Relaxed surfaces of Y5Pb3 (P63/mcm)

Miller indices refer to the conventional cell with roughly a = 9.0 Å, c = 6.7 Å. A slab's termination, or an adsorbate's site, needn't be the most stable one. Unless it was free, the lattice is the bulk crystal's, which may come from another functional.

A (0001) slab (12 Pb and 20 Y atoms), relaxed in r2SCAN:
32
Lattice="9.0316 0 0 -4.5158 7.8216 0 0 0 28.625" pbc="T T F"
Y 4.516 2.607 7.802
Pb 5.489 0.033 9.176
Pb 1.8 3.052 9.176
Pb 6.259 4.737 9.176
Y -1.093 1.938 9.582
Y 3.384 5.907 9.582
Y -2.291 7.799 9.582
Y 0 5.214 10.782
Y 4.516 2.607 11.05
Pb -1.758 3.092 12.643
Pb 2.717 4.753 12.643
Pb -0.959 7.798 12.643
Y 6.845 0.011 12.696
Y 1.102 1.888 12.696
Y 5.6 5.923 12.696
Y 0 5.214 14.256
Y 4.516 2.607 14.369
Y -1.084 1.899 15.929
Y 3.413 5.934 15.929
Y -2.33 7.811 15.929
Pb 5.475 0.024 15.982
Pb 1.799 3.068 15.982
Pb 6.273 4.729 15.982
Y 0 5.214 17.575
Y 4.516 2.607 17.843
Y 6.807 0.023 19.043
Y 1.132 1.915 19.043
Y 5.608 5.884 19.043
Pb -1.743 3.085 19.449
Pb 2.716 4.77 19.449
Pb -0.973 7.789 19.449
Y 0 5.214 20.823

A (0001) slab (12 Pb and 20 Y atoms), relaxed in r2SCAN with the first 16 atoms held:
32
Lattice="9.0316 0 0 -4.5158 7.8216 0 0 0 26.9594" pbc="T T F"
Y 2.158 0 10.981
Pb 5.479 0 10.981
Y -1.079 1.869 10.981
Pb 1.776 3.077 10.981
Pb -2.739 4.745 10.981
Y 3.437 5.952 10.981
Y 4.516 2.607 12.647
Y 0 5.214 12.647
Pb 3.553 0 14.313
Y 6.873 0 14.313
Y 1.079 1.869 14.313
Pb -1.776 3.077 14.313
Pb 2.739 4.745 14.313
Y -3.437 5.952 14.313
Y 4.516 2.607 15.978
Y 0 5.214 15.978
Pb 3.477 0 7.691
Pb -1.739 3.011 7.691
Pb 2.777 4.81 7.691
Y 6.736 0 7.861
Y 1.148 1.988 7.861
Y -3.368 5.833 7.861
Y 4.516 2.607 9.115
Y 0 5.214 9.115
Y 2.249 0 17.391
Y -1.124 1.948 17.391
Y 3.391 5.874 17.391
Pb 5.488 0 17.887
Pb 1.772 3.068 17.887
Pb -2.744 4.753 17.887
Y 4.516 2.607 19.257
Y 0 5.214 19.257

A (10-12) slab (24 Pb and 40 Y atoms), relaxed in r2SCAN:
64
Lattice="9.0316 0 0 0 17.0028 0 0 0 26.9058" pbc="T T F"
Pb 7.405 4.673 7.64
Pb 6.142 13.174 7.64
Y 8.877 7.286 8.291
Y 4.671 15.787 8.291
Y 1.104 3.679 8.457
Y 3.412 12.18 8.457
Pb 3.59 1.854 8.709
Pb 0.926 10.356 8.709
Y 6.809 2.069 9.117
Y 6.738 10.57 9.117
Y 4.669 4.922 9.17
Y 8.878 13.424 9.17
Y 1.142 0.292 9.889
Y 3.374 8.794 9.889
Pb 6.251 7.651 10.033
Pb 7.297 16.152 10.033
Pb 1.854 6.057 10.474
Pb 2.662 14.559 10.474
Y 7.965 5.015 11.196
Y 5.582 13.516 11.196
Y 4.504 0.18 11.409
Y 0.011 8.681 11.409
Pb 5.486 3.269 11.917
Pb 8.062 11.77 11.917
Y 2.215 3.276 11.973
Y 2.301 11.777 11.973
Y 4.492 6.297 12.39
Y 0.024 14.799 12.39
Y 7.952 1.541 12.68
Y 5.596 10.042 12.68
Pb 1.788 0.437 13.167
Pb 2.727 8.939 13.167
Pb 7.243 7.395 13.739
Pb 6.304 15.896 13.739
Y 1.08 6.291 14.226
Y 3.436 14.793 14.226
Y 4.54 1.535 14.516
Y 9.008 10.036 14.516
Y 6.817 4.556 14.933
Y 6.731 13.058 14.933
Pb 3.546 4.563 14.989
Pb 0.97 13.065 14.989
Y 4.527 7.652 15.497
Y 9.02 16.153 15.497
Y 1.067 2.817 15.709
Y 3.449 11.319 15.709
Pb 7.177 1.775 16.432
Pb 6.37 10.276 16.432
Pb 2.781 0.181 16.872
Pb 1.735 8.683 16.872
Y 7.89 7.54 17.017
Y 5.658 16.041 17.017
Y 4.362 2.91 17.736
Y 0.153 11.411 17.736
Y 2.222 5.763 17.789
Y 2.294 14.265 17.789
Pb 5.442 5.978 18.197
Pb 8.105 14.479 18.197
Y 7.928 4.153 18.449
Y 5.62 12.655 18.449
Y 0.155 0.546 18.615
Y 4.361 9.047 18.615
Pb 1.626 3.159 19.266
Pb 2.889 11.661 19.266

A (11-22) slab (24 Pb and 40 Y atoms), relaxed in r2SCAN:
64
Lattice="11.2231 0 0 0 15.6431 0 0 0 24.8796" pbc="T T F"
Pb 7.918 0 7.797
Y 2.31 1.869 8.119
Pb 7.005 4.776 8.056
Pb 7.005 10.867 8.056
Y 2.31 13.774 8.119
Y 9.357 2.733 8.297
Y 3.905 5.09 8.318
Y 3.905 10.553 8.318
Y 9.357 12.91 8.297
Pb 0.754 4.677 8.566
Y 7.174 7.822 8.554
Pb 0.754 10.966 8.566
Y 0.876 7.822 8.74
Pb 11.209 0 9.011
Y 5.871 1.877 9.17
Y 5.871 13.766 9.17
Pb 4.075 7.822 9.971
Y 9.7 5.908 10.425
Y 9.7 9.735 10.425
Pb 3.522 3.088 10.887
Pb 3.522 12.555 10.887
Y 8.584 0 11.107
Y 0.301 2.551 11.062
Y 5.931 5.248 11.051
Y 5.931 10.395 11.051
Y 0.301 13.092 11.062
Y 3.262 0 11.153
Pb 8.335 3.088 11.401
Pb 8.335 12.555 11.401
Y 2.182 5.934 11.732
Y 2.182 9.709 11.732
Pb 7.697 7.822 11.885
Pb 0.535 0 12.994
Y 6.049 1.887 13.148
Y 6.049 13.756 13.148
Pb 11.12 4.733 13.479
Pb 11.12 10.91 13.479
Y 4.969 7.822 13.727
Y 2.3 2.574 13.829
Y 7.931 5.271 13.818
Y 10.87 7.822 13.773
Y 7.931 10.373 13.818
Y 2.3 13.07 13.829
Pb 4.709 4.734 13.992
Pb 4.709 10.909 13.992
Y 9.755 1.913 14.454
Y 9.755 13.73 14.454
Pb 4.156 0 14.908
Y 2.36 5.945 15.71
Y 2.36 9.698 15.71
Pb 8.245 7.822 15.869
Y 7.355 0 16.14
Y 1.058 0 16.326
Pb 7.477 3.145 16.314
Pb 7.477 12.498 16.314
Y 4.327 2.732 16.562
Y 10.098 5.088 16.583
Y 10.098 10.555 16.583
Y 4.327 12.912 16.562
Pb 1.226 3.045 16.823
Y 5.922 5.953 16.761
Y 5.922 9.691 16.761
Pb 1.226 12.598 16.823
Pb 0.314 7.822 17.083

A (10-10) slab (12 Pb and 20 Y atoms), relaxed in r2SCAN:
32
Lattice="6.6625 0 0 0 9.0316 0 0 0 29.2751" pbc="T T F"
Pb 1.666 2.612 7.595
Pb 4.997 6.42 7.595
Y 0 0 8.192
Y 3.331 0 8.192
Y 4.997 3.457 8.72
Y 1.666 5.575 8.72
Pb 4.997 0.993 10.749
Y 1.666 2.395 10.701
Y 4.997 6.636 10.701
Pb 1.666 8.038 10.749
Y 4.997 3.437 12.601
Y 1.666 5.594 12.601
Y 0 0 13.313
Y 3.331 0 13.313
Pb 1.666 2.737 13.805
Pb 4.997 6.294 13.805
Pb 4.997 1.778 15.47
Pb 1.666 7.253 15.47
Y 0 4.516 15.962
Y 3.331 4.516 15.962
Y 1.666 1.078 16.674
Y 4.997 7.953 16.674
Pb 1.666 3.522 18.526
Pb 4.997 5.509 18.526
Y 4.997 2.12 18.574
Y 1.666 6.911 18.574
Y 1.666 1.059 20.555
Y 4.997 7.973 20.555
Y 0 4.516 21.083
Y 3.331 4.516 21.083
Pb 4.997 1.904 21.68
Pb 1.666 7.128 21.68
